Relaxed point defects in AlTaO4 (I41md)

Each is one defect in a periodic cell, named by the atoms that it adds and removes. Nearby atoms may have rearranged, and its site needn't be the most stable one. Unless it was free, the lattice is the bulk crystal's, which may come from another functional.

One interstitial Ta atom (Al16O64Ta17, charge +4, atomic moments summing to 0.8 μB), loosely relaxed in r2SCAN:
97
Lattice="6.4677 -6.4677 5.9142 6.4677 6.4677 5.9142 -6.4677 -6.4677 5.9142" pbc="T T T"
O 1.21 -0.048 1.53
O 3.229 1.343 3.046
Al 3.284 3.236 3.038
Al 3.301 -3.107 3.067
O 3.259 -1.225 3.132
O -0.029 -1.849 3.23
O -1.963 -3.272 4.435
O 1.984 -3.228 4.437
O 4.479 -3.275 4.454
O 1.273 0.102 4.543
O 4.521 3.203 4.515
Al 3.226 0.066 4.557
Ta 0.027 -3.295 4.662
O 3.235 -1.215 5.927
Al -0.019 -6.426 6.032
Al 6.439 -6.353 6.005
O -3.262 -5.183 5.978
O 3.218 -5.185 5.962
Ta -3.236 -3.263 6.039
O 6.426 -1.969 5.998
O 0.005 -1.924 5.995
Al 6.403 -0.155 5.978
O 3.185 1.304 5.974
O -0.01 -4.512 6.105
O 6.437 -4.506 6.091
Ta 3.227 -3.203 6.082
O 6.652 2.121 6.195
O 5.233 -6.676 7.435
O -1.289 -6.461 7.425
O 1.225 -6.484 7.433
O 1.234 -0.005 7.424
O 7.692 -0.028 7.401
O 5.214 0.062 7.393
Ta 6.263 3.779 7.448
Ta 3.179 -6.496 7.546
Al 0.003 -3.159 7.471
O 1.928 -3.171 7.503
O 4.513 -3.18 7.495
Al 6.459 -3.163 7.469
O -1.947 -3.087 7.5
Ta 3.194 0.019 7.54
Al 8.045 1.711 7.471
O 4.413 3.349 7.529
Ta -3.285 -6.453 7.588
O -0.019 -4.472 8.813
O 9.463 1.316 8.756
O 6.635 2.055 8.753
O -0.034 -8.435 8.942
O 6.463 -4.396 8.855
Al 3.209 -3.202 8.925
O 0.02 -1.964 8.928
O 6.427 -1.934 8.9
Al 3.144 -9.665 8.984
O 3.186 -7.715 9.026
Ta -0.064 -6.504 9.008
O 3.223 -5.144 8.951
O 3.244 -1.244 9.007
O 3.21 1.331 8.964
Ta 6.401 -6.279 9.097
O 9.714 -1.279 9.085
Ta 6.308 -0.062 9.063
Ta 0.038 0.017 9.075
O 4.517 -3.241 10.302
O 8.449 -3.203 10.281
O 1.954 -9.691 10.406
Al 3.137 -6.368 10.431
Ta 0.028 -3.348 10.365
O 2.007 -3.219 10.406
Al 3.198 0.077 10.436
O 7.687 0.083 10.425
Al 9.617 0.079 10.439
Ta -0.026 -9.777 10.499
O -1.303 -6.36 10.496
O 1.222 -6.374 10.481
O 5.119 -6.309 10.51
Ta 6.525 -3.214 10.543
O 1.287 0.103 10.495
O 5.124 0.111 10.512
O -0.036 -1.797 11.686
O 3.219 -7.67 11.766
O 3.239 -1.191 11.83
O 9.647 -1.206 11.814
Al 6.496 -6.436 11.927
Ta 9.564 -3.188 11.924
Ta 3.438 -3.098 11.869
O 6.431 -1.893 11.911
O 6.467 -4.488 11.978
O 3 -5.116 12.056
O 5.238 -6.459 13.325
O 1.958 -9.596 13.392
Ta 3.392 -6.747 13.432
O 4.535 -3.173 13.447
Al 6.472 -3.212 13.426
O 1.985 -3.017 13.416
O 8.365 -3.175 13.455
O 6.475 -4.474 14.792
O 5.124 -6.334 16.307

O in place of one Al atom (Al15O65Ta16, charge -1), loosely relaxed in r2SCAN:
96
Lattice="6.4677 -6.4677 5.9142 6.4677 6.4677 5.9142 -6.4677 -6.4677 5.9142" pbc="T T T"
O 1.336 0.025 1.676
O 0.04 -1.992 3.017
Al 3.238 -3.205 3.063
O 3.307 -1.278 3.084
Ta 0.103 0.019 3.115
O 3.31 1.315 3.09
O 4.49 -3.258 4.456
O -1.968 -3.202 4.472
O 1.991 -3.212 4.482
Al 3.26 0.013 4.536
O 4.508 3.297 4.474
Ta 0.004 -3.203 4.61
O 1.324 0.007 4.576
O -3.2 -5.195 5.944
O 3.266 -1.243 5.935
O 3.255 1.273 5.933
Al -0.031 -6.446 5.984
O 3.262 -5.217 5.963
O 0.004 -4.513 6.031
O 0.015 -1.929 6.044
O 6.492 -1.897 5.989
Al 6.502 -0.009 6.008
O 6.497 1.978 6.035
O 6.458 -4.415 6.115
Ta 3.267 -3.216 6.074
Ta 3.238 3.231 6.078
O 6.481 4.448 6.156
O 5.202 -6.797 7.442
O 1.221 -6.461 7.405
O -1.232 -6.447 7.412
O 1.266 0.013 7.388
O 5.227 0.022 7.409
O 7.727 0.018 7.406
Ta 3.116 -6.493 7.524
Ta -3.253 -6.441 7.543
O -1.933 -3.202 7.496
Al 0.004 -3.205 7.473
O 1.952 -3.233 7.499
O 4.536 -3.199 7.513
Al 6.477 -3.189 7.481
O 4.531 3.258 7.51
Ta 3.208 0.007 7.569
Al 6.47 3.185 7.55
O -0.007 -8.442 8.884
O 3.299 -5.176 8.926
O -0.015 -4.489 8.88
O 6.428 -4.487 8.898
O 0.013 -1.985 8.909
O 6.487 -1.977 8.899
O 9.619 -1.299 8.944
O 3.307 1.332 8.946
O 9.592 1.347 8.927
O 6.472 1.979 8.927
Al 3.247 -9.687 8.976
O 3.208 -7.752 8.989
Ta -0.066 -6.557 9.04
Al 3.263 -3.22 8.958
Al 9.709 -3.22 8.968
O 3.302 -1.303 8.954
Ta 6.48 0 8.987
Ta 0.027 0.02 9.12
O 1.447 0.02 10.277
O 1.998 -9.716 10.371
Al 3.266 -6.456 10.435
O 1.299 -6.416 10.405
Ta 0.014 -3.323 10.405
O 8.453 -3.254 10.375
O 1.987 -3.216 10.363
O 4.493 -3.23 10.378
Al 3.271 0.017 10.445
O 5.184 0.006 10.448
Al 9.643 0.031 10.417
O 5.195 -6.47 10.452
O -1.283 -6.43 10.498
Ta 6.468 -3.228 10.513
O 7.743 0.024 10.467
Ta 0.01 -9.82 10.56
O 3.208 -7.706 11.84
O 3.227 -5.194 11.83
O 9.65 -1.24 11.827
Al 6.461 -6.454 11.934
O 6.477 -4.511 11.941
O 6.465 -1.932 11.934
O 3.259 -1.243 11.857
Ta 3.216 -9.676 11.99
Ta 3.236 -3.223 12.001
O 12.225 -0.7 12.071
O 5.215 -6.455 13.286
O 1.954 -9.707 13.438
O 1.942 -3.205 13.418
O 4.532 -3.231 13.414
Al 6.475 -3.229 13.41
O 8.417 -3.204 13.413
Ta 3.292 -6.449 13.475
O 6.504 -4.455 14.787
O 4.978 -6.365 16.046

O in place of one Al atom (Al15O65Ta16, charge -3), loosely relaxed in r2SCAN:
96
Lattice="6.4677 -6.4677 5.9142 6.4677 6.4677 5.9142 -6.4677 -6.4677 5.9142" pbc="T T T"
O 1.347 0.065 1.662
Al 3.193 -3.214 3.05
O 0.031 -2.01 3.012
Ta 0.001 -0.004 2.988
Al -3.198 -3.253 3.068
O 3.239 -1.3 3.074
O 3.29 1.292 3.095
Al 3.194 3.187 3.054
O 4.494 -3.232 4.314
O -1.948 -3.228 4.483
O 2.042 -3.239 4.536
Al 3.203 -0.035 4.542
O 4.455 3.262 4.452
Ta 0.115 -3.2 4.632
O 1.281 -0.009 4.568
O -3.155 -5.22 5.934
O 3.301 -1.304 5.945
Al 0.011 -6.476 6.022
O 3.21 -5.242 5.96
O 0.014 -4.534 6.036
O 6.519 -1.931 5.982
Al 0.002 -0.009 5.987
Al 6.462 -0.041 5.99
O 3.251 1.226 5.961
O 6.434 1.868 6.022
Ta 3.611 -3.329 6.089
Ta -3.16 -3.233 6.08
O 0.012 -1.96 6.078
Ta 3.22 3.201 6.086
O 6.48 4.384 6.074
O 5.688 -4.177 6.169
O -1.233 -6.502 7.426
O 1.235 -6.51 7.429
O 5.213 -0.066 7.443
O 1.239 -0.015 7.41
O 7.709 0.009 7.402
Al 0.146 -3.257 7.515
O 2.051 -3.252 7.463
O -1.942 -3.23 7.538
Al 6.413 -3.118 7.522
O 4.524 3.247 7.511
Al 6.452 3.203 7.494
Ta -3.232 -6.468 7.559
Ta 3.233 -6.509 7.582
O 5.117 -6.545 7.577
Ta 3.152 -0.084 7.555
O 4.493 -3.004 7.759
O 0.026 -4.516 8.886
O 6.42 -4.456 8.896
O 0.065 -1.98 8.92
O 9.524 -1.372 8.902
O 3.347 1.302 8.918
O 9.591 1.303 8.948
O 6.476 1.981 8.917
O 0.012 -8.493 8.951
O 3.185 -7.796 9.023
O 3.206 -5.186 8.998
Al 3.161 -3.224 8.987
O 6.549 -1.957 8.955
Ta 6.462 0.019 8.979
Ta 0.011 -6.497 9.051
O 3.194 -1.253 9.077
O 1.52 0.064 10.239
O 2.003 -9.756 10.381
O 1.963 -3.251 10.39
O 8.432 -3.306 10.393
O 4.466 -3.232 10.415
Al 3.387 0.031 10.449
Ta 0.054 -9.902 10.514
O -1.302 -6.488 10.454
O 1.312 -6.467 10.458
Al 3.275 -6.472 10.458
O 5.194 -6.473 10.487
Ta 6.438 -3.29 10.515
O 5.22 -0.011 10.479
O 7.731 0.012 10.482
Al 9.565 -0.036 10.462
Ta -0.043 -3.203 10.552
O 0.575 -11.978 10.989
O 3.23 -7.73 11.86
O 3.227 -5.218 11.87
O 6.474 -1.953 11.934
O 9.63 -1.284 11.863
O 3.232 -1.247 11.859
O 6.456 -4.526 11.963
Ta 3.19 -3.232 11.991
O 1.894 -9.793 13.339
O 5.21 -6.487 13.341
O 1.925 -3.239 13.446
O 4.504 -3.214 13.39
Al 6.446 -3.195 13.403
O 8.408 -3.248 13.425
Ta 3.239 -6.483 13.487
O 6.426 -4.489 14.7
Ta 6.335 -6.448 15.052
O 4.863 -6.608 16.087

O in place of one Al atom (Al15O65Ta16, charge -5), loosely relaxed in r2SCAN:
96
Lattice="6.4677 -6.4677 5.9142 6.4677 6.4677 5.9142 -6.4677 -6.4677 5.9142" pbc="T T T"
O 1.361 0.003 1.677
O -0.002 -2 3.03
Al -3.194 -3.197 3.081
Al 3.196 -3.194 3.08
O 3.285 -1.294 3.116
O 3.287 1.295 3.115
Al 3.196 3.194 3.081
O 4.467 -3.281 4.47
O -1.971 -3.166 4.523
O 1.972 -3.162 4.521
O 1.284 0.002 4.549
O 4.467 3.284 4.47
Ta 0 -3.211 4.628
Al 3.197 0.001 4.602
Al 0.003 -6.469 6.019
O -3.206 -5.219 5.951
O 3.205 -5.216 5.952
O 6.469 -1.882 6.015
O 3.26 -1.253 6.003
Al 0 -0.002 5.951
Al 6.466 0.002 6.018
O 3.262 1.254 6.003
O 6.469 1.885 6.016
O 0.002 -4.524 6.057
Ta 3.266 -3.191 6.107
O 0 -1.972 6.071
Ta 3.267 3.192 6.108
O 6.472 -4.331 6.153
O 6.472 4.335 6.15
O 1.24 0.002 7.273
O -1.234 -6.468 7.434
O 1.24 -6.467 7.437
O 5.212 0.001 7.436
O 7.721 0.002 7.433
Al -0.001 -3.258 7.531
O 4.544 -3.324 7.516
O -1.954 -3.247 7.523
O 1.955 -3.243 7.527
Al 6.468 -3.177 7.521
Al 6.469 3.177 7.517
O 4.543 3.326 7.518
Ta -3.227 -6.469 7.573
Ta 3.234 -6.468 7.578
O 5.113 -6.467 7.58
Ta 3.064 -0.001 7.766
O -0.001 -8.426 8.917
Ta 6.458 -6.47 8.896
O -0.001 -4.507 8.917
O 6.464 -4.467 8.944
O 0 -2.02 8.904
O 6.469 -1.988 8.937
O 3.602 -1.454 8.891
O 9.33 -1.461 8.884
Ta 6.468 -0.001 8.914
O 3.595 1.454 8.891
O 9.338 1.459 8.885
O 6.469 1.989 8.936
O 3.187 -7.764 9.032
O 3.187 -5.169 9.03
Al 3.275 -3.27 8.995
Ta -0.003 -6.467 9.07
O 1.947 -0.005 9.561
O 2.003 -9.75 10.383
O 4.496 -3.302 10.438
O 8.44 -3.308 10.436
O 2.003 -3.185 10.383
O -1.307 -6.466 10.478
O 1.31 -6.465 10.472
Al 3.263 -6.468 10.518
O 5.179 -6.467 10.469
Ta 6.468 -3.264 10.544
Al 3.44 0 10.506
O 5.244 0.002 10.506
O 7.695 0.003 10.505
Al 9.499 0.001 10.512
Ta 0 -9.808 10.558
Ta 0 -3.125 10.557
O 3.204 -7.721 11.917
O 3.205 -5.214 11.917
O 9.672 -1.251 11.866
O 3.262 -1.249 11.866
Ta 3.198 -9.658 12.021
O 6.467 -4.495 11.989
Ta 3.199 -3.279 12.021
O 6.47 -1.942 11.968
O 5.227 -6.468 13.19
O 1.925 -9.8 13.433
O 4.514 -3.218 13.438
Al 6.468 -3.207 13.445
O 8.422 -3.221 13.44
O 1.925 -3.137 13.433
Ta 3.398 -6.47 13.684
O 6.467 -4.446 14.817
Ta 6.465 -6.466 15.101
O 4.513 -6.474 15.469
O 6.459 -6.461 16.845

O in place of one Al atom (Al15O65Ta16, charge -2, atomic moments summing to 0.9 μB), loosely relaxed in r2SCAN:
96
Lattice="6.4677 -6.4677 5.9142 6.4677 6.4677 5.9142 -6.4677 -6.4677 5.9142" pbc="T T T"
O 1.343 -0.007 1.645
Al -3.195 -3.232 3.03
Al 3.263 -3.222 3.046
O -0.022 -1.949 2.961
Al 3.256 3.227 3.046
O 3.298 -1.287 3.079
O 3.305 1.296 3.073
Ta 0.206 0.001 3.151
O -1.957 -3.219 4.447
O 1.99 -3.203 4.449
O 4.499 -3.25 4.452
Al 3.318 0.001 4.535
O 4.494 3.267 4.465
Ta 0.016 -3.222 4.589
O 1.364 0.005 4.624
O -3.209 -5.203 5.929
O 3.206 -5.214 5.904
O 3.278 -1.262 5.933
O 3.262 1.248 5.932
Al -0.007 -6.471 5.975
O 0.006 -4.517 6.004
O 0.01 -1.939 6.021
O 6.484 -1.89 6.013
Al 6.496 -0.011 5.996
O 6.497 1.863 5.999
O 6.518 -4.379 6.068
Ta 3.276 -3.23 6.062
O 6.591 4.334 6.055
O 5.131 -6.877 6.676
O -1.227 -6.471 7.389
O 1.251 -6.448 7.383
O 1.253 -0.004 7.418
O 5.215 0.002 7.4
O 7.732 -0.004 7.42
Ta -3.213 -6.462 7.534
Ta 3.17 -6.474 7.484
O 4.539 -3.26 7.51
O -1.926 -3.226 7.482
Al 0.014 -3.239 7.495
O 1.957 -3.229 7.47
Al 6.506 -3.196 7.485
Al 6.481 3.183 7.465
O 4.537 3.255 7.46
Ta 3.181 -0.004 7.559
O 5.165 -5.943 7.672
O 0.012 -8.426 8.858
O 3.302 -7.752 8.913
O 0.016 -4.517 8.855
O 6.558 -4.459 8.931
O 0.012 -1.997 8.891
O 6.471 -1.972 8.9
O 3.312 -1.321 8.94
O 9.633 -1.314 8.935
O 3.321 1.312 8.946
O 9.653 1.309 8.942
O 6.465 1.995 8.888
Ta 0.01 -6.476 9.032
O 3.145 -5.182 8.98
Al 3.246 -3.272 8.957
Ta 6.436 -0.001 8.965
Ta -0.005 -0.01 9.18
O 2.019 -9.688 10.343
O 2.014 -3.225 10.346
O 1.457 0.003 10.265
O 1.325 -6.5 10.427
Al 3.29 -6.44 10.41
O 4.504 -3.265 10.372
O 8.456 -3.284 10.352
Al 3.278 0.002 10.431
O 7.725 0.038 10.425
Al 9.611 -0.014 10.398
Ta 0.03 -9.752 10.531
O -1.267 -6.47 10.459
O 5.23 -6.438 10.455
Ta 6.463 -3.255 10.516
Ta 0.01 -3.214 10.515
O 5.178 0.002 10.451
O 3.255 -7.715 11.818
O 3.227 -5.207 11.838
O 3.257 -1.255 11.842
O 9.484 -1.297 11.786
O 6.492 -1.935 11.925
Ta 3.238 -9.687 11.97
Al 6.447 -6.463 11.965
O 6.488 -4.516 11.964
Ta 3.194 -3.228 11.977
Ta 9.671 -3.238 11.966
O 5.212 -6.469 13.332
O 1.976 -9.69 13.418
O 8.423 -3.256 13.434
O 4.53 -3.232 13.388
Al 6.465 -3.23 13.421
Ta 3.278 -6.464 13.455
O 1.97 -3.237 13.451
O 6.462 -4.483 14.819
O 4.99 -6.498 16.219

O in place of one Al atom (Al15O65Ta16, charge -4, atomic moments summing to 0.9 μB), loosely relaxed in r2SCAN:
96
Lattice="6.4677 -6.4677 5.9142 6.4677 6.4677 5.9142 -6.4677 -6.4677 5.9142" pbc="T T T"
O 1.358 0.002 1.661
O 0.001 -2.001 3.021
Ta 0 0 2.969
Al 3.202 -3.189 3.079
O 3.282 -1.294 3.116
O 3.283 1.295 3.115
Al 3.202 3.19 3.079
O 4.469 -3.274 4.467
O -1.975 -3.171 4.515
O 1.976 -3.172 4.516
O 4.469 3.276 4.467
Ta 0 -3.2 4.622
O 1.284 0.002 4.55
Al 3.201 0.001 4.599
Al -0.001 -0.001 5.927
Al 0 -6.468 6.017
O -3.209 -5.216 5.953
O 3.21 -5.215 5.954
O 0 -4.524 6.045
O 6.468 -1.878 6.017
O 3.256 -1.248 6.006
Al 6.468 0.001 6.016
O 3.257 1.249 6.007
O 6.468 1.881 6.018
O 6.469 -4.328 6.137
Ta 3.266 -3.198 6.104
O 0 -1.964 6.067
Ta 3.267 3.199 6.104
O 6.469 4.332 6.135
O 1.23 0.001 7.3
O -1.236 -6.468 7.43
O 1.237 -6.467 7.43
O 5.207 0.001 7.439
O 7.729 0.002 7.439
Al 0 -3.269 7.52
O 4.539 -3.301 7.526
O -1.953 -3.248 7.52
O 1.954 -3.247 7.521
Al 6.468 -3.172 7.513
Al 6.468 3.175 7.513
O 4.539 3.304 7.527
Ta -3.224 -6.468 7.58
Ta 3.224 -6.468 7.582
O 5.11 -6.467 7.575
Ta 3.096 -0.001 7.743
O 0 -8.426 8.911
O 0 -4.509 8.91
O 6.467 -4.466 8.934
O 0 -2.02 8.889
O 6.469 -1.983 8.936
O 3.532 -1.427 8.91
O 9.403 -1.429 8.909
Ta 6.467 0 8.933
O 3.529 1.428 8.91
O 9.407 1.429 8.91
O 6.468 1.984 8.935
Al 3.266 -9.658 8.993
O 3.185 -7.762 9.03
O 3.186 -5.172 9.029
Al 3.267 -3.277 8.993
Ta -0.001 -6.467 9.07
Ta 0 0 9.058
O 1.83 -0.003 9.703
O 1.999 -9.742 10.381
O 4.493 -3.296 10.43
O 8.444 -3.297 10.43
O 1.999 -3.193 10.381
O -1.309 -6.467 10.476
O 1.309 -6.466 10.474
Al 3.265 -6.467 10.514
O 5.183 -6.467 10.464
Ta 6.468 -3.27 10.536
Al 3.412 0 10.512
O 5.228 0.001 10.499
O 7.708 0.002 10.499
Al 9.523 0.001 10.514
Ta 0.001 -9.788 10.553
Ta 0.001 -3.148 10.553
O 3.211 -7.717 11.92
O 3.211 -5.219 11.921
O 3.258 -1.252 11.868
O 9.676 -1.252 11.868
Ta 3.201 -9.667 12.019
O 6.467 -4.502 11.983
Ta 3.202 -3.269 12.018
O 6.468 -1.942 11.958
O 5.237 -6.467 13.215
O 1.929 -9.771 13.441
O 1.929 -3.164 13.441
O 4.514 -3.217 13.435
Al 6.468 -3.197 13.434
O 8.422 -3.218 13.435
Ta 3.37 -6.469 13.658
O 6.467 -4.447 14.803
O 4.635 -6.472 15.615
O 6.458 -6.462 16.842

O in place of one Ta atom (Al16O65Ta15, charge -1), loosely relaxed in r2SCAN:
96
Lattice="6.4677 -6.4677 5.9142 6.4677 6.4677 5.9142 -6.4677 -6.4677 5.9142" pbc="T T T"
Al -0.001 -0.003 0.195
O 1.305 0.005 1.401
O 0.004 -2.072 2.992
Al 3.236 -3.218 3.052
O 3.237 -1.282 3.105
O 3.237 1.285 3.105
Al 3.232 3.218 3.052
O -1.986 -3.246 4.451
Ta 0.002 -3.153 4.537
O 1.99 -3.249 4.451
O 4.49 -3.23 4.461
Al 3.451 0.002 4.5
O 4.489 3.232 4.461
O 1.073 0.016 4.56
O -3.193 -5.204 5.923
O 3.198 -5.204 5.922
O 3.178 -1.233 5.887
O 3.185 1.235 5.89
Al 0.001 -6.447 6
O 0.001 -4.517 6.01
O 6.468 -4.525 6.013
O 6.469 -1.953 6.023
O 0.001 -1.913 6.026
Al 6.47 -0.003 5.972
O 6.469 1.951 6.024
O 6.469 4.525 6.008
Ta -3.203 -3.252 6.06
Ta 3.207 -3.251 6.06
O 5.164 -6.464 7.316
O -1.263 -6.465 7.414
O 1.266 -6.464 7.413
O 5.209 -0.006 7.381
O 7.729 -0.005 7.383
Al 0.001 -3.26 7.468
Al 6.469 -3.265 7.472
O -1.939 -3.224 7.512
O 1.942 -3.225 7.51
O 4.513 -3.236 7.481
O 1.265 0.003 7.456
Ta 3.244 -0.002 7.543
O 4.512 3.234 7.484
Al 6.469 3.259 7.473
Ta -3.38 -6.467 7.562
Ta 3.38 -6.467 7.562
O 0.003 -8.456 8.896
Ta 0.002 -6.468 8.89
O 0.002 -4.478 8.893
O 6.47 -4.401 8.93
O 0.001 -1.975 8.889
O 6.468 -1.976 8.873
O 6.468 1.956 8.868
Al 3.235 -9.685 8.966
O 3.232 -7.75 9.019
O 3.234 -5.182 9.019
Al 3.238 -3.25 8.966
O 3.243 -1.294 8.965
O 9.695 -1.294 8.966
Ta 6.47 0.004 9.014
O 3.245 1.293 8.964
O 9.695 1.292 8.964
Ta 0.003 -0.004 9.107
O 6.464 -6.423 9.637
O 1.981 -9.699 10.375
Al 3.022 -6.465 10.415
O 1.982 -3.236 10.375
O 4.484 -3.217 10.37
O 8.454 -3.218 10.37
Al 3.264 0 10.45
O 5.181 -0.003 10.435
O 7.757 -0.003 10.435
Al 9.675 0 10.449
Ta 0.002 -9.698 10.504
O -1.232 -6.468 10.457
O 1.236 -6.466 10.458
O 5.389 -6.452 10.477
Ta 6.469 -3.273 10.481
Ta 0.002 -3.243 10.501
O 1.323 0.001 10.461
O 3.291 -7.7 11.801
O 3.286 -5.233 11.805
O 3.271 -1.263 11.84
O 9.667 -1.263 11.839
O 6.469 -4.542 11.947
O 6.469 -1.938 11.934
Ta 3.259 -3.217 11.976
Ta 9.68 -3.217 11.976
Al 6.469 -6.464 12.089
O 1.958 -9.704 13.395
O 5.206 -6.465 13.37
O 1.959 -3.235 13.398
O 4.53 -3.239 13.425
Al 6.47 -3.211 13.397
O 8.409 -3.239 13.424
Ta 3.228 -6.47 13.458
O 6.469 -4.495 14.807
O 5.15 -6.468 16.378

O in place of one Ta atom (Al16O65Ta15, charge -3), loosely relaxed in r2SCAN:
96
Lattice="6.4677 -6.4677 5.9142 6.4677 6.4677 5.9142 -6.4677 -6.4677 5.9142" pbc="T T T"
Al 0.002 -0.008 0.194
O 1.331 0.002 1.357
O 0.002 -2.197 2.832
Al -3.221 -3.22 3.042
Al 3.224 -3.22 3.042
Al 3.234 3.222 3.045
O 3.191 -1.282 3.106
O 3.237 1.301 3.086
O 0.002 -0.311 3.93
O -1.986 -3.218 4.435
O 1.99 -3.219 4.435
O 4.484 -3.22 4.462
Ta 0.002 -3.038 4.461
Al 3.284 0.009 4.511
O 4.483 3.227 4.463
O 1.169 0.238 4.708
O -3.179 -5.198 5.917
O 3.182 -5.197 5.917
O 3.186 -1.241 5.917
O 3.172 1.242 5.917
Al 0.002 -6.477 6.005
O 0.001 -4.491 5.957
O 6.469 -4.519 5.996
O 6.469 -1.936 6.019
Al 6.47 -0.012 5.971
O 6.469 1.912 5.984
O 6.469 4.513 5.97
Ta -3.189 -3.249 6.055
Ta 3.192 -3.249 6.056
O 0.002 -1.906 6.055
O 5.14 -6.466 7.271
O -1.263 -6.469 7.417
O 1.267 -6.468 7.419
Al 0.002 -3.255 7.414
O 5.209 -0.012 7.381
O 7.729 -0.012 7.382
Al 6.469 3.106 7.439
O 4.503 3.175 7.443
O -1.938 -3.223 7.519
O 1.941 -3.224 7.52
O 4.505 -3.217 7.464
Al 6.469 -3.23 7.487
O 1.266 0.01 7.496
Ta 3.257 0.001 7.545
Ta -3.367 -6.463 7.565
Ta 3.368 -6.463 7.567
O 6.469 -4.405 8.842
O 0.001 -8.439 8.897
Ta 0.001 -6.449 8.943
O 0.001 -4.473 8.861
O 0.002 -1.974 8.89
O 6.468 -1.973 8.879
O 6.468 1.892 8.871
O 3.279 -7.75 9.02
O 3.234 -5.167 9.001
Al 3.237 -3.246 8.959
O 3.246 -1.296 8.973
O 9.692 -1.296 8.973
O 3.25 1.294 8.978
O 9.688 1.295 8.977
Ta 6.469 -0.036 9.059
O 1.987 -9.688 10.376
O -1.281 -6.468 10.443
O 1.284 -6.468 10.444
Al 3.183 -6.459 10.425
Ta 6.469 -3.475 10.408
O 1.988 -3.24 10.377
O 4.483 -3.238 10.351
O 8.455 -3.239 10.35
O 7.775 -0.011 10.449
Ta 0.002 -9.699 10.5
Ta 0.002 -3.218 10.476
O 1.325 0.001 10.464
Al 3.258 0.003 10.451
O 5.164 -0.011 10.45
Al 9.679 0.003 10.451
O 5.302 -6.233 10.624
O 3.282 -7.708 11.831
O 3.298 -5.227 11.831
O 3.283 -1.263 11.834
O 9.656 -1.263 11.834
O 6.469 -1.952 11.891
Ta 3.295 -3.209 11.97
Ta 9.643 -3.208 11.971
Al 6.469 -6.401 12.074
O 6.469 -4.471 12.084
O 1.965 -9.685 13.379
O 5.204 -6.459 13.409
O 1.967 -3.292 13.356
Al 6.469 -3.14 13.36
Ta 3.214 -6.468 13.459
O 4.515 -3.202 13.462
O 8.424 -3.203 13.462
O 6.469 -4.478 14.828
Ta 6.47 -6.452 15.011
O 5.144 -6.467 16.376

O in place of one Ta atom (Al16O65Ta15, charge -5), loosely relaxed in r2SCAN:
96
Lattice="6.4677 -6.4677 5.9142 6.4677 6.4677 5.9142 -6.4677 -6.4677 5.9142" pbc="T T T"
O 1.373 -0.001 1.351
O 0.078 -2.086 2.949
Al 3.237 -3.22 3.059
O 3.266 -1.321 3.079
O 3.266 1.321 3.078
Al 3.237 3.22 3.058
O 4.498 -3.262 4.465
O -1.981 -3.204 4.459
O 2.02 -3.23 4.476
Ta 0.028 -3.045 4.48
O 4.499 3.262 4.463
Al 3.156 0.001 4.561
O 1.399 0.003 4.702
Al 0.064 -0.001 5.805
O -3.17 -5.209 5.918
Al -6.304 -6.467 5.988
Al 0.067 -6.467 6.033
O 3.188 -5.209 5.975
O 0.026 -4.511 5.995
O 6.453 -1.949 6.029
O 3.322 -1.285 5.996
Al 6.417 0.001 5.987
O 3.326 1.285 5.996
O 6.452 1.951 6.03
O 6.529 4.513 5.975
Ta -3.19 -3.265 6.064
Ta 3.214 -3.295 6.091
O -0.018 -1.938 6.059
O 5.182 -6.454 6.9
O -1.236 -6.467 7.421
Al 0.007 -3.271 7.425
O 1.28 0.001 7.423
O 5.23 -0.001 7.428
O 7.717 0.002 7.407
O 1.305 -6.468 7.469
O 4.532 -3.283 7.513
O -1.933 -3.23 7.525
O 1.946 -3.196 7.527
Al 6.489 -3.232 7.487
Ta 3.234 0 7.526
Al 6.491 3.232 7.487
O 4.533 3.285 7.516
Ta -3.328 -6.469 7.607
Ta 3.603 -6.468 7.75
O 0.012 -8.461 8.882
Ta 0.041 -6.467 8.937
O 0.01 -4.473 8.883
O 6.542 -4.382 8.862
O 0.005 -1.989 8.875
O 6.478 -1.946 8.88
O 6.477 1.946 8.881
Al 3.23 -9.689 8.982
Al 3.231 -3.245 8.982
O 3.27 -1.294 8.99
O 9.676 -1.305 8.988
O 3.269 1.296 8.989
O 9.677 1.305 8.987
O 3.068 -7.813 9.056
O 5.2 -6.473 9.06
O 3.072 -5.122 9.056
Ta 6.471 0 9.056
O 1.984 -9.74 10.393
O -1.301 -6.468 10.439
Ta 6.498 -3.424 10.394
O 4.487 -3.262 10.372
O 1.984 -3.194 10.394
O 8.488 -3.238 10.391
O 1.313 0 10.402
Al 3.264 0 10.441
Ta 0 -9.697 10.488
O 1.229 -6.465 10.514
Al 3.096 -6.469 10.498
O 4.96 -6.474 10.536
Ta 0.003 -3.237 10.488
O 5.186 0.001 10.463
O 7.789 -0.001 10.465
Al 9.694 0.001 10.518
O 3.299 -1.259 11.832
O 0.068 -10.977 11.889
O 3.164 -7.739 11.902
O 3.168 -5.197 11.9
O 6.492 -1.957 11.908
O 9.663 -1.257 11.891
O 6.446 -4.53 11.973
Ta 3.283 -3.204 11.979
Ta 9.687 -3.173 12.004
O 5.203 -6.469 13.273
Al 6.477 -3.196 13.339
O 1.971 -9.701 13.404
O 8.414 -3.271 13.436
O 1.972 -3.234 13.4
O 4.535 -3.236 13.441
Ta 3.217 -6.469 13.484
O 6.473 -4.478 14.789
Ta 6.445 -6.467 14.867
O 5.124 -6.467 16.21
